Relaxed point defects in Sr2CaTi3O9 (P4/mmm)

Each is one defect in a periodic cell, named by the atoms that it adds and removes. Nearby atoms may have rearranged, and its site needn't be the most stable one. Unless it was free, the lattice is the bulk crystal's, which may come from another functional.

One O vacancy (Ca8O71Sr16Ti24, charge +2), loosely relaxed in r2SCAN:
119
Lattice="7.7783 7.7783 0 -7.7783 7.7783 0 0 0 11.6635" pbc="T T T"
Ca -0.118 3.96 -0.001
Ca 3.971 3.999 0.004
Ca 0.009 11.635 0.002
O 1.676 3.837 1.648
O 0.061 1.665 1.678
O -5.542 7.841 1.665
O -3.926 10.015 1.69
O -1.639 3.893 1.905
O 3.896 5.539 1.912
O -3.886 5.558 1.911
Ti -1.961 5.821 1.916
Ti 1.937 5.843 1.888
Ti 5.821 5.823 1.918
O 0.012 6.113 1.87
O -2.232 7.783 1.883
O 2.257 7.784 1.943
O 5.562 7.787 1.886
O 0.011 9.418 1.948
Ti -1.954 9.714 1.889
Ti 1.926 9.711 1.929
Ti 5.798 9.727 1.893
O 3.892 10.031 1.941
O -1.65 11.669 1.889
O 1.643 11.669 1.946
Ti 1.924 13.59 1.895
O 0.009 13.914 1.876
Ti 1.937 1.941 1.999
O 1.941 1.947 3.813
O -1.857 1.936 3.854
Sr -0.024 3.924 3.891
O 1.931 5.747 3.851
O -1.932 5.842 3.872
O -5.826 5.926 3.853
Sr -3.871 7.735 3.883
Sr -0.002 7.765 3.893
Sr 3.894 7.779 3.896
Sr 7.735 7.758 3.887
O -2.02 9.736 3.852
O 1.948 9.723 3.894
Sr -3.854 11.688 3.895
Sr -0.012 11.657 3.895
Sr 3.873 11.671 3.898
O -1.933 13.616 3.87
Ti -1.938 1.943 5.829
Ti 1.943 1.944 5.83
O 0.03 1.959 5.836
O -1.945 3.891 5.822
O 1.962 3.861 5.826
Ti -5.837 5.846 5.83
Ti -1.945 5.834 5.83
O 0.004 5.814 5.834
Ti 1.941 5.822 5.83
O 3.892 5.838 5.824
Ti 5.835 5.834 5.832
O -3.887 5.852 5.837
O -5.842 7.809 5.83
O -1.938 7.781 5.82
O 1.937 7.758 5.828
O 5.856 7.78 5.834
O -3.914 9.712 5.821
Ti -1.957 9.722 5.832
O -0.017 9.734 5.83
Ti 1.943 9.722 5.832
O 3.911 9.714 5.823
O -1.96 11.667 5.837
O 1.956 11.69 5.825
O 0.004 13.61 5.819
O -1.868 1.952 7.8
Sr -0.044 3.91 7.778
Sr 3.909 3.934 7.775
O 1.947 5.745 7.803
O -1.93 5.841 7.788
O -5.849 5.921 7.803
Sr -3.849 7.759 7.765
Sr -0.01 7.788 7.765
Sr 3.877 7.773 7.76
O -5.82 9.724 7.845
O -2.031 9.713 7.804
O 1.954 9.724 7.765
Sr 0.008 11.678 7.765
Sr 3.893 11.658 7.76
O -1.929 13.615 7.787
Sr -0.021 15.517 7.776
Ti 1.944 1.945 9.66
Ti -1.952 5.826 9.745
Ti 5.827 5.829 9.746
O -3.888 6.132 9.745
O 3.889 6.111 9.742
O 1.638 7.781 9.716
O 3.887 9.416 9.724
Ti 1.936 9.721 9.732
O 0.006 10.028 9.705
O 2.252 11.667 9.713
O -2.226 3.89 9.752
O 0.005 5.538 9.79
Ti 1.931 5.845 9.766
O -1.661 7.782 9.774
O 6.132 7.783 9.771
Ti -1.939 9.723 9.772
Ti 5.812 9.706 9.765
O -2.239 11.668 9.767
O 0.006 13.333 9.785
Ti 1.949 13.594 9.767
O 0.053 2.231 9.955
O 2.231 3.833 9.994
O -6.112 7.837 10
O -3.934 9.437 9.986
O -1.962 5.825 11.661
O 5.814 5.839 11.661
O 1.995 5.998 11.658
Ca -3.806 7.657 11.654
Ca 7.672 7.684 11.662
Ca -0.004 7.793 11.66
Ca 3.86 7.78 11.657
O -1.774 9.734 11.661
O 1.945 9.733 11.661
O 5.704 9.753 11.659
Ca 3.857 11.641 11.661
O 1.982 13.462 11.661

One Sr vacancy (Ca8O72Sr15Ti24, charge -2), loosely relaxed in r2SCAN:
119
Lattice="7.7783 7.7783 0 -7.7783 7.7783 0 0 0 11.6635" pbc="T T T"
O -5.591 5.844 0.004
O 2.097 9.632 -0.001
O -5.621 9.682 0.004
O -1.94 9.833 -0.001
Ca -0.162 3.875 0.054
Ca 3.807 3.911 0.06
Ca -0.157 11.707 0.05
Ca 3.818 11.695 0.055
O 0.024 1.712 1.725
O 5.531 7.768 1.74
O 0.022 13.839 1.678
O 1.668 3.889 1.824
O 0.04 6.143 1.789
O -2.227 7.763 1.796
O 0.042 9.398 1.845
O 1.66 11.649 1.823
Ti 1.852 1.918 1.901
Ti -2.023 5.83 1.906
Ti 1.902 5.852 1.896
Ti 5.784 5.864 1.906
O -5.493 7.773 1.877
O 2.282 7.764 1.941
Ti 1.901 9.737 1.901
Ti 5.788 9.731 1.913
Ti -2.011 9.761 1.913
O 3.92 10.03 1.945
Ti 1.851 13.68 1.896
O -1.61 3.883 1.987
O -3.851 5.519 1.989
O 3.926 5.518 1.98
O -3.846 10.031 1.956
O -1.603 11.646 1.983
O 1.991 2.011 3.866
Sr -0.002 3.857 3.901
Sr 3.882 3.89 3.918
O 1.929 5.791 3.868
O -1.872 5.877 3.873
Sr -3.93 7.786 3.865
Sr -0.008 7.775 3.875
Sr 3.918 7.783 3.869
O -1.898 9.659 3.875
O 1.959 9.749 3.871
O 5.809 9.724 3.876
Sr -0.003 11.705 3.904
Sr 3.883 11.662 3.919
O 1.964 13.536 3.861
O -1.942 13.591 3.871
Ti 1.878 1.914 5.768
O 1.981 3.882 5.847
O -3.866 5.836 5.827
Ti -1.961 5.838 5.819
O 0.026 5.82 5.829
Ti 1.923 5.821 5.822
O 3.911 5.827 5.841
Ti 5.853 5.882 5.763
O -1.913 7.772 5.831
O 1.97 7.773 5.815
O -3.865 9.714 5.843
Ti -1.964 9.725 5.821
O 0.029 9.725 5.816
Ti 1.926 9.738 5.823
Ti 5.849 9.681 5.768
O 1.978 11.667 5.846
Ti 1.874 13.648 5.764
O 0.016 1.997 5.872
O -1.93 3.888 5.852
O -5.769 7.775 5.888
O 5.793 7.773 5.888
O 3.911 9.724 5.859
O -1.93 11.656 5.851
O 0.015 13.555 5.88
Sr 3.866 3.898 7.734
Sr -3.926 7.781 7.722
Sr 3.855 7.782 7.718
Sr 7.767 7.781 7.75
Sr 3.862 11.683 7.732
O -1.864 1.888 7.809
O 1.94 1.949 7.815
Sr -0.047 3.88 7.785
O 1.934 5.818 7.799
O -1.864 5.876 7.793
Sr -0.012 7.782 7.762
O -1.86 9.657 7.793
O 1.932 9.72 7.799
Sr -0.048 11.687 7.782
O -1.868 13.644 7.811
O 1.94 13.591 7.816
Ti 1.904 1.985 9.746
O -2.218 3.879 9.654
Ti -2.006 5.856 9.747
Ti 5.759 5.859 9.734
O -3.837 6.167 9.695
O 3.926 6.167 9.688
O -3.835 9.371 9.71
O 3.924 9.371 9.707
Ti -2.01 9.736 9.744
Ti 5.753 9.734 9.728
O -2.216 11.645 9.662
Ti 1.892 13.617 9.75
O 2.322 3.881 9.788
Ti 1.886 5.834 9.755
O -6.121 7.767 9.805
O 1.641 7.761 9.773
Ti 1.899 9.761 9.752
O 0.05 10.041 9.844
O 2.318 11.648 9.794
O 0.05 2.25 9.879
O 0.049 5.49 9.864
O -1.579 7.758 9.865
O 6.181 7.763 9.877
O 0.05 13.289 9.884
Ca -3.994 7.789 11.615
Ca 3.783 7.787 11.621
O -2.008 2.097 11.661
O -2.002 5.653 11.662
O 2.151 5.875 11.66
Ca -0.026 7.828 11.662
Ca 7.733 7.819 11.655
O -2.046 13.414 11.661

One Ca vacancy (Ca7O72Sr16Ti24, charge -2), loosely relaxed in r2SCAN:
119
Lattice="7.7783 7.7783 0 -7.7783 7.7783 0 0 0 11.6635" pbc="T T T"
Ca -0.162 3.871 0.015
Ca 3.808 3.917 0.015
Ca -0.11 7.789 0.008
Ca -0.157 11.718 0.015
Ca 3.798 11.673 0.02
O 1.666 3.884 1.833
O -2.234 7.757 1.784
O 5.503 7.767 1.839
O 0.045 9.383 1.841
O 1.658 11.643 1.83
O 0.011 1.732 1.947
Ti 1.839 1.934 1.875
O -3.859 5.515 1.908
O 3.924 5.503 1.936
Ti -2.027 5.833 1.905
Ti 1.905 5.857 1.9
Ti 5.777 5.885 1.869
O 0.045 6.142 1.853
O -5.517 7.768 1.939
O 2.292 7.761 1.914
Ti 1.892 9.736 1.902
Ti 5.783 9.733 1.882
Ti -2.015 9.765 1.908
O -3.855 10.015 1.931
Ti 1.844 13.674 1.878
O -1.627 3.887 1.985
O 3.917 10.031 1.961
O -1.621 11.631 1.978
O 0.007 13.806 1.961
Sr -3.905 3.903 3.892
Sr -0.001 3.875 3.881
Sr 3.878 3.897 3.888
O -5.787 5.807 3.867
O 1.96 5.807 3.871
O -1.911 5.887 3.868
O 5.837 5.88 3.878
Sr -3.899 7.791 3.874
Sr -0.016 7.783 3.877
Sr 3.882 7.792 3.883
Sr 7.752 7.789 3.867
O -1.904 9.643 3.871
O -5.789 9.732 3.868
O 1.948 9.728 3.869
O 5.841 9.655 3.881
Sr -0.005 11.704 3.88
O 0.025 1.92 5.802
Ti 1.921 1.953 5.828
O -1.897 3.888 5.804
O 1.955 3.888 5.82
O -3.862 5.809 5.846
Ti -1.963 5.847 5.832
O 0.024 5.847 5.823
Ti 1.921 5.835 5.83
Ti 5.815 5.845 5.825
O -5.784 7.774 5.833
O -1.937 7.771 5.837
O 1.994 7.772 5.817
O -3.861 9.738 5.843
Ti -1.959 9.717 5.832
O 0.024 9.696 5.825
Ti 1.916 9.729 5.832
O 3.908 9.743 5.845
Ti 5.816 9.723 5.828
O -1.898 11.658 5.807
O 1.951 11.658 5.818
O 0.024 13.63 5.803
Ti 1.922 13.615 5.83
O 3.911 5.807 5.85
O 5.839 7.773 5.859
O -1.873 1.945 7.776
O 1.945 1.974 7.781
Sr -0.038 3.886 7.785
Sr 3.869 3.899 7.783
O 1.952 5.825 7.787
O -1.881 5.854 7.781
Sr -3.941 7.778 7.777
Sr -0.015 7.782 7.789
Sr 3.871 7.78 7.759
Sr 7.763 7.79 7.782
O -1.872 9.681 7.78
O 1.94 9.717 7.788
Sr -0.043 11.67 7.785
Sr 3.867 11.667 7.78
O -1.88 13.601 7.781
O 1.951 13.566 7.781
O -2.203 3.889 9.671
O -3.837 6.128 9.75
O 3.931 6.132 9.722
O -5.995 7.769 9.655
O 6.085 7.775 9.724
O -3.837 9.405 9.728
O 3.929 9.414 9.701
O -2.2 11.64 9.673
Ti 1.86 1.949 9.779
O 0.033 2.272 9.79
O 2.292 3.879 9.772
O 0.053 5.504 9.811
Ti -2.007 5.84 9.756
Ti 1.892 5.821 9.758
Ti 5.806 5.905 9.772
O -1.595 7.76 9.815
O 1.674 7.766 9.779
Ti -2.015 9.744 9.753
Ti 5.788 9.7 9.773
Ti 1.898 9.763 9.759
O 0.054 10.032 9.83
O 2.285 11.657 9.774
O 0.031 13.28 9.776
Ti 1.851 13.644 9.778
Ca -4.072 7.794 11.632
Ca 3.763 7.799 11.619
O -2.034 2.139 11.659
O -1.885 5.699 11.659
O -5.678 5.815 11.657
O 2.097 5.855 11.659
O -5.646 9.718 11.656
O 2.121 9.67 11.659
O -1.907 9.808 11.659
O -2.004 13.393 11.657

One Ti vacancy (Ca8O72Sr16Ti23, charge -4), loosely relaxed in r2SCAN:
119
Lattice="7.7783 7.7783 0 -7.7783 7.7783 0 0 0 11.6635" pbc="T T T"
Ca 3.729 7.8 0.043
Ca -0.068 7.812 0.088
Ca -0.01 3.639 0.159
Ca 3.465 3.716 0.216
Ca -7.607 7.837 0.176
Ca -4.119 8.047 0.198
O 1.652 4.071 1.732
O -2.244 7.724 1.716
O -3.885 5.465 1.785
O 3.923 5.488 1.774
O 5.442 7.757 1.792
O -3.706 9.944 1.772
O 3.838 10.072 1.787
O 1.568 11.607 1.804
O -0.177 1.634 1.857
Ti -1.976 5.835 1.901
Ti 5.801 5.844 1.897
Ti 1.873 5.873 1.917
O -5.564 7.616 1.929
Ti 1.929 9.719 1.917
Ti 5.831 9.713 1.929
Ti -1.905 9.788 1.898
O -1.563 11.657 1.937
Ti 1.921 13.625 1.92
O -1.645 3.894 2.035
O -0.005 6.213 1.97
O 2.335 7.803 2
O 0.045 9.315 2.008
O -0.024 13.921 2.031
Sr 0.128 3.77 3.769
Sr 3.79 3.795 3.752
Sr -3.864 3.884 3.843
Sr -7.64 7.892 3.805
Sr -3.957 7.905 3.77
O 2.005 5.815 3.872
O 5.758 5.809 3.857
O -2.004 5.894 3.855
Sr 0.015 7.78 3.94
Sr 3.89 7.772 3.909
O -1.941 9.691 3.875
O 5.766 9.68 3.875
O 1.996 9.763 3.887
Sr 0.009 11.69 3.877
O 2.007 13.536 3.886
O -5.802 9.725 4.006
O 6.056 7.768 5.749
Ti 1.925 1.952 5.814
O -2.092 3.887 5.848
O 2.158 3.903 5.819
O 0.019 5.662 5.796
Ti 1.919 5.803 5.846
Ti -1.993 5.865 5.817
Ti 5.791 5.861 5.818
O -3.869 6.022 5.822
O 3.908 6.019 5.845
O -1.729 7.779 5.811
O -3.854 9.531 5.847
O 3.911 9.541 5.837
Ti -1.994 9.716 5.838
Ti 1.931 9.745 5.838
Ti 5.806 9.708 5.839
O 0.025 9.88 5.835
O 2.148 11.667 5.802
O 0.024 13.44 5.824
Ti 1.931 13.608 5.834
O -0.002 2.114 5.868
O -5.983 7.754 5.904
O 1.809 7.779 5.865
O -2.077 11.661 5.866
Sr -0.083 11.675 7.739
Sr -0.088 3.902 7.768
Sr 3.855 3.899 7.816
O -5.729 5.732 7.787
O 2.007 5.755 7.774
O -1.959 5.911 7.778
O 5.828 5.93 7.778
Sr -3.958 7.796 7.842
Sr -0.055 7.794 7.793
Sr 3.798 7.777 7.805
Sr 7.738 7.773 7.791
O -1.955 9.644 7.795
O 5.806 9.606 7.774
O -5.729 9.799 7.812
O 2.028 9.824 7.768
Sr 3.859 11.666 7.767
O 1.738 7.788 9.54
O -2.215 3.884 9.585
O -6.055 7.76 9.643
O 0.052 10.015 9.62
O 0.047 13.309 9.618
O -0.008 2.25 9.689
O 0.034 5.578 9.67
O -2.14 11.673 9.668
Ti 1.858 1.97 9.779
Ti -1.986 5.857 9.797
Ti 1.861 5.851 9.773
Ti 5.799 5.871 9.802
O 3.951 6.143 9.832
O -1.613 7.76 9.849
O 3.911 9.408 9.815
Ti 1.889 9.735 9.753
Ti 5.783 9.712 9.77
Ti -1.978 9.757 9.791
Ti 1.89 13.61 9.769
O 2.24 3.934 9.873
O -3.854 6.114 9.906
O 6.202 7.794 9.881
O -3.825 9.477 9.891
O 2.297 11.645 9.894
O -1.954 2.172 11.636
Ca -3.784 3.897 11.632
O 1.896 6.138 11.634
O 1.822 9.491 11.636
O -5.909 9.624 11.579
O -1.617 9.797 11.637
Ca -0.033 11.727 11.632
O 1.745 13.66 11.647
O -1.756 5.566 11.652
O -1.695 13.522 11.655

One interstitial O atom (Ca8O73Sr16Ti24, charge -2), loosely relaxed in r2SCAN:
121
Lattice="7.7783 7.7783 0 -7.7783 7.7783 0 0 0 11.6635" pbc="T T T"
O 0.834 1.829 0.021
O -1.972 2.005 0.017
O -5.845 5.898 0.009
O -1.899 5.915 0.006
O 5.789 5.908 0.008
O 1.933 6.096 0.009
Ca -0.017 7.703 0.002
Ca 3.891 7.706 0.01
O 1.941 9.739 0.007
Ca 0.004 11.471 0.029
Ca -3.856 7.518 0.076
Ca -3.72 11.639 0.084
Ti -5.835 9.661 1.612
O 1.654 3.901 1.705
O -3.902 5.561 1.84
O -1.682 3.927 1.89
O 3.876 5.525 1.887
Ti -1.931 5.775 1.918
Ti 1.945 5.766 1.89
O -0.003 6.133 1.927
O -5.587 7.809 1.892
O -2.253 7.795 1.921
O 5.489 7.791 1.9
O 0.01 9.423 1.857
Ti 1.955 9.64 1.926
Ti 5.859 9.647 1.925
Ti -2.001 9.673 1.938
O 3.846 10.054 1.9
O -1.627 11.703 1.855
O 1.609 11.7 1.884
Ti 1.929 13.542 1.913
Ti -1.929 13.568 1.948
O -0.022 13.927 1.923
O 2.263 7.793 1.982
O -3.82 10.066 2.122
O -0.095 1.72 2.206
Sr 0.046 3.792 3.826
O 1.961 1.986 3.912
O -5.816 5.849 3.872
O -1.979 5.838 3.878
O 1.946 5.781 3.867
O 5.807 5.833 3.877
Sr -7.734 7.768 3.927
Sr -3.947 7.843 3.868
Sr -0.012 7.769 3.883
Sr 3.894 7.76 3.922
O -1.84 9.748 3.895
O 1.922 9.759 3.882
O 5.681 9.76 3.907
Sr -0.009 11.635 3.896
Sr 3.878 11.65 3.876
Sr 3.859 3.877 3.953
Ti 1.929 1.942 5.836
O -0.042 2.022 5.815
O 2.01 3.909 5.848
Ti -1.968 5.818 5.806
O -0.007 5.774 5.827
Ti 1.932 5.807 5.834
O -3.896 5.916 5.848
O -5.907 7.773 5.847
O -1.87 7.782 5.825
O 1.857 7.774 5.84
O 5.904 7.782 5.831
O 3.853 9.642 5.847
Ti 1.929 9.715 5.836
Ti 5.804 9.708 5.822
O 0.021 9.814 5.828
O 2.028 11.682 5.834
O -0.001 13.533 5.819
Ti 1.932 13.596 5.836
O -2.036 3.904 5.85
Ti 5.821 5.82 5.867
O 3.883 5.924 5.85
O -3.863 9.659 5.854
Ti -1.941 9.706 5.852
O -2.023 11.685 5.853
Sr 0.007 3.87 7.722
Sr 0.032 0.076 7.806
O 1.913 1.99 7.771
O -1.94 5.85 7.799
O 1.936 5.781 7.817
O 5.853 5.86 7.799
Sr -3.969 7.774 7.758
Sr -0.027 7.752 7.758
Sr 3.869 7.771 7.791
O -1.807 9.737 7.768
O 5.71 9.732 7.784
O 1.947 9.769 7.794
Sr -3.95 11.556 7.846
Sr -0.017 11.642 7.796
Sr 3.88 11.626 7.784
O 1.922 13.615 7.803
O -3.809 9.507 9.476
O -0.083 2.279 9.554
Ti -1.982 5.794 9.724
O 1.622 7.796 9.696
Ti -1.986 9.645 9.749
Ti 1.912 9.644 9.749
Ti 5.87 9.672 9.739
O -2.27 3.927 9.823
O 0.001 5.532 9.781
Ti 1.929 5.764 9.785
O -3.879 6.147 9.766
O 3.881 6.133 9.765
O -6.089 7.807 9.783
O -1.617 7.792 9.785
O 6.125 7.794 9.769
O 3.864 9.431 9.814
O 0.028 10.052 9.785
O -2.212 11.706 9.773
O 2.264 11.701 9.802
O 0.003 13.349 9.826
Ti 1.941 13.541 9.764
Ti -1.978 13.558 9.755
O 2.22 3.901 9.98
Ti -5.848 9.66 10.063
Ca -0.183 3.865 11.579
Ca -0.048 15.295 11.61
O -4.737 9.609 11.657
O -1.938 9.787 11.661
Ca 3.871 11.466 11.651

One interstitial O atom (Ca8O73Sr16Ti24, charge -1, atomic moments summing to 0.9 μB), loosely relaxed in r2SCAN:
121
Lattice="7.7783 7.7783 0 -7.7783 7.7783 0 0 0 11.6635" pbc="T T T"
O 0.973 1.822 0.044
O -1.883 2.01 0.018
O -1.902 5.911 0.006
O 5.787 5.904 0.008
O -5.843 5.951 0.009
O 1.935 6.065 0.008
Ca 3.879 7.693 0.021
O 1.941 9.742 0.007
Ca -0.014 11.476 0.035
Ca -3.866 7.513 0.083
Ca -3.774 11.652 0.083
O 1.651 3.903 1.731
O -3.906 5.559 1.837
O -0.01 9.431 1.832
Ti -5.829 9.658 1.792
O -1.678 3.925 1.895
O 3.874 5.539 1.89
Ti -1.927 5.771 1.918
Ti 1.941 5.768 1.898
O -0.007 6.136 1.925
O -5.572 7.815 1.937
O -2.263 7.797 1.919
O 5.506 7.799 1.899
Ti 1.958 9.644 1.92
Ti 5.865 9.649 1.927
Ti -2.001 9.666 1.936
O 3.862 10.04 1.878
O -1.642 11.699 1.863
O 1.611 11.701 1.873
Ti 1.93 13.54 1.915
Ti -1.929 13.565 1.944
O -0.021 13.923 1.915
O 2.25 7.798 1.973
O -3.853 10.063 2.111
O -0.066 1.723 2.211
Sr 0.02 3.816 3.85
O 1.962 1.999 3.891
O -5.823 5.836 3.872
O -1.98 5.842 3.877
O 1.945 5.786 3.869
O 5.812 5.841 3.877
Sr -3.923 7.808 3.898
Sr -0.005 7.772 3.884
Sr 3.891 7.76 3.918
O -1.854 9.741 3.89
O 1.921 9.764 3.875
O 5.693 9.755 3.905
Sr -0.015 11.635 3.9
Sr 3.884 11.643 3.878
Sr 0.027 15.527 3.933
Sr 3.881 3.887 3.954
Ti 1.931 1.943 5.835
O -0.028 2.006 5.815
O 2.001 3.903 5.842
Ti -1.963 5.815 5.811
O -0.006 5.786 5.824
Ti 1.931 5.812 5.835
O -3.895 5.903 5.845
O 3.885 5.912 5.85
O -5.893 7.783 5.844
O -1.885 7.784 5.826
O 1.873 7.776 5.842
O 5.893 7.783 5.831
Ti 1.93 9.714 5.837
O 3.858 9.654 5.848
Ti 5.804 9.708 5.822
O 0.019 9.798 5.831
O -2.01 11.683 5.849
O 2.014 11.68 5.833
O 0 13.552 5.825
Ti 1.932 13.586 5.838
O -2.017 3.902 5.853
O -3.872 9.671 5.857
Ti -1.941 9.706 5.853
Ti -1.959 13.595 5.865
Sr -0.015 3.885 7.721
Sr -3.948 7.752 7.748
Sr 0.009 0.035 7.78
O 1.913 2.002 7.788
O 1.94 5.785 7.811
O -1.941 5.856 7.799
O 5.856 5.864 7.799
Sr -0.025 7.75 7.762
Sr 3.865 7.774 7.794
O -1.818 9.736 7.772
O 5.73 9.728 7.788
O 1.95 9.771 7.803
Sr -3.93 11.585 7.82
Sr -0.022 11.644 7.799
Sr 3.882 11.626 7.78
O 1.927 13.606 7.803
O -3.838 9.508 9.467
O -0.051 2.28 9.564
Ti -1.986 5.791 9.73
O -6.102 7.815 9.736
O 1.633 7.799 9.703
Ti -1.994 9.647 9.749
Ti 5.867 9.663 9.742
O -2.255 3.924 9.814
O 0.003 5.545 9.78
Ti 1.926 5.766 9.775
O -3.882 6.143 9.77
O 3.885 6.133 9.763
O -1.633 7.799 9.787
O 6.136 7.796 9.77
O 3.886 9.438 9.841
Ti 1.91 9.647 9.757
O 0.013 10.037 9.805
O -2.218 11.704 9.768
O 2.261 11.701 9.812
O 0.006 13.344 9.835
Ti 1.936 13.538 9.763
Ti -1.985 13.554 9.756
Ti -5.857 9.659 9.879
O 2.221 3.903 9.951
Ca -0.138 3.873 11.585
O -4.878 9.6 11.632
Ca 3.885 11.473 11.646
Ca -0.042 15.292 11.599
Ca -0.009 7.69 11.659
O -2.026 9.792 11.66

One interstitial Sr atom (Ca8O72Sr17Ti24, charge +2), loosely relaxed in r2SCAN:
121
Lattice="7.7783 7.7783 0 -7.7783 7.7783 0 0 0 11.6635" pbc="T T T"
O -0.088 1.595 1.628
O -0.087 13.963 1.628
O -0.008 6.141 1.809
O -0.008 9.415 1.81
Ti -1.953 2.015 1.947
O -1.621 3.891 1.851
O 1.579 3.885 1.899
Ti 2.011 5.796 1.927
Ti -1.836 5.855 1.905
O -2.237 7.779 1.931
O 2.194 7.778 1.915
O 5.394 7.776 1.911
Ti -1.835 9.71 1.906
Ti 2.008 9.771 1.926
O -1.619 11.666 1.853
O 1.578 11.673 1.898
Ti -1.954 13.549 1.949
O 3.849 5.465 2.033
Ti -5.654 5.74 1.973
O -5.427 7.777 1.954
Ti -5.655 9.824 1.973
O 3.848 10.091 2.036
O -3.869 5.464 2.053
O -3.87 10.095 2.055
Sr -7.736 7.78 3.781
O -1.875 1.95 3.858
O 1.861 1.953 3.864
Sr 0.026 3.908 3.922
O -1.882 5.826 3.87
O 1.89 5.833 3.877
Sr -3.812 7.78 3.915
Sr 0.052 7.78 3.868
Sr 3.882 7.782 3.894
O -1.882 9.73 3.87
O 1.888 9.726 3.878
Sr 0.025 11.654 3.923
O -1.876 13.608 3.859
O 1.861 13.603 3.865
Sr -3.838 3.884 3.993
Sr -3.837 11.679 3.993
Ti -1.876 1.928 5.826
O 0.008 2.062 5.828
O -2.026 3.885 5.828
O 2.061 3.885 5.828
O 0.013 5.73 5.829
Ti -5.822 5.849 5.828
Ti -1.878 5.841 5.827
Ti 1.967 5.839 5.827
O -3.891 5.935 5.828
O 3.908 5.935 5.828
O -5.943 7.779 5.828
O -1.836 7.779 5.83
O 1.859 7.779 5.829
O 5.964 7.779 5.83
O -3.891 9.623 5.827
O 3.908 9.624 5.827
Ti -5.822 9.711 5.829
Ti -1.878 9.719 5.827
Ti 1.966 9.721 5.827
O 0.012 9.828 5.829
O -2.026 11.673 5.828
O 2.06 11.672 5.829
O 0.007 13.497 5.829
Ti -1.877 13.633 5.826
Sr -3.838 3.883 7.662
Sr 0.027 3.908 7.734
Sr -3.812 7.779 7.742
Sr -3.837 11.677 7.662
Sr 0.027 11.652 7.733
O -1.875 1.953 7.798
O 1.862 1.953 7.793
O -1.883 5.824 7.789
O 1.891 5.833 7.781
Sr 0.053 7.78 7.788
Sr 3.881 7.781 7.76
O -1.882 9.732 7.788
O 1.89 9.725 7.781
O -1.876 13.605 7.797
O 1.861 13.606 7.793
Sr -7.735 7.78 7.876
O -3.87 5.463 9.605
O 3.849 5.462 9.624
O -3.869 10.097 9.604
O 3.848 10.094 9.623
Ti -1.952 2.014 9.707
Ti -5.656 5.737 9.684
Ti 2.01 5.792 9.727
Ti -1.836 5.855 9.75
O -5.423 7.781 9.705
O -2.236 7.779 9.725
O 2.194 7.779 9.743
O 5.39 7.776 9.741
Ti -5.653 9.819 9.684
Ti 2.009 9.766 9.727
Ti -1.954 13.55 9.705
O -1.621 3.891 9.808
O 1.579 3.884 9.757
O -0.009 6.142 9.848
O -0.008 9.416 9.848
Ti -1.834 9.711 9.75
O -1.618 11.666 9.804
O 1.577 11.675 9.759
O -0.089 1.595 10.029
O -0.086 13.963 10.027
Ca 0.072 3.632 11.66
Ca -3.756 3.92 11.66
O -5.556 5.7 11.661
O 5.496 5.78 11.66
O -2.161 5.857 11.66
O 2.061 5.877 11.66
Sr -6.651 7.782 11.658
Ca -3.568 7.782 11.659
Ca 0.25 7.78 11.66
Ca 3.615 7.785 11.659
Ca 6.461 7.78 11.656
O -2.159 9.704 11.661
O 2.062 9.681 11.661
O 5.486 9.774 11.661
O -5.553 9.86 11.66
Ca -3.757 11.642 11.66
Ca 0.067 11.932 11.66
